Relaxed structures: bilayer Lu2CCl2

The layers stand free in vacuum.

One layer alone (1 C, 2 Cl and 2 Lu atoms), relaxed in r2SCAN+rVV10:
5
Lattice="3.5767 0 0 -1.7884 3.0975 0 0 0 29.16" pbc="T T F"
Cl 1.788 1.033 16.091
Lu 0 0 17.815
C 0 2.065 19.105
Lu 1.788 1.033 20.395
Cl 0 0 22.119
